Relaxed crystal structures

MnRh (P4/mmm), relaxed in PBE:
{"group": "P4/mmm", "cell": {"a": 2.715, "c": 3.621}, "sites": [["Mn", "1a", 0, 0, 0], ["Rh", "1d", 0.5, 0.5, 0.5]]}

Mn3Rh (Immm), relaxed in r2SCAN:
{"group": "Immm", "cell": {"a": 3.658, "b": 3.921, "c": 7.822}, "sites": [["Mn", "2a", 0, 0, 0], ["Mn", "4j", 0.5, 0, 0.2441], ["Rh", "2c", 0.5, 0.5, 0]]}

Mn4Rh (I4/m), relaxed in r2SCAN:
{"group": "I4/m", "cell": {"a": 6.178, "c": 3.693}, "sites": [["Rh", "2a", 0, 0, 0], ["Mn", "8h", 0.2005, 0.3915, 0]]}

Mn8Rh (I4/mmm), relaxed in r2SCAN:
{"group": "I4/mmm", "cell": {"a": 8.365, "c": 3.688}, "sites": [["Rh", "2a", 0, 0, 0], ["Mn", "8h", 0.3353, 0.3353, 0], ["Mn", "8i", 0.3298, 0, 0]]}

Mn3Rh (I4/mmm), relaxed in r2SCAN:
{"group": "I4/mmm", "cell": {"a": 3.839, "c": 15.272}, "sites": [["Rh", "4e", 0, 0, 0.1239], ["Mn", "4e", 0, 0, 0.3778], ["Mn", "4c", 0, 0.5, 0], ["Mn", "4d", 0, 0.5, 0.25]]}

Mn7Rh2 (C2/m), relaxed in r2SCAN:
{"group": "C2/m", "cell": {"a": 8.508, "b": 3.862, "c": 8.123, "beta": 107.01}, "sites": [["Mn", "2a", 0, 0, 0], ["Mn", "4i", 0.3347, 0, 0.1099], ["Rh", "4i", 0.6711, 0, 0.2249], ["Mn", "4i", 0.0102, 0, 0.3354], ["Mn", "4i", 0.3332, 0, 0.4343]]}

Mn4Rh (Cmmm), relaxed in r2SCAN:
{"group": "Cmmm", "cell": {"a": 3.739, "b": 19.368, "c": 3.888}, "sites": [["Mn", "2b", 0.5, 0, 0], ["Mn", "2d", 0, 0, 0.5], ["Rh", "4i", 0, 0.1, 0], ["Mn", "4j", 0, 0.4005, 0.5], ["Mn", "4i", 0, 0.3004, 0], ["Mn", "4j", 0, 0.1969, 0.5]]}

Mn4Rh (I4/m), relaxed in PBE:
{"group": "I4/m", "cell": {"a": 5.862, "c": 3.611}, "sites": [["Rh", "2a", 0, 0, 0], ["Mn", "8h", 0.196, 0.3982, 0]]}
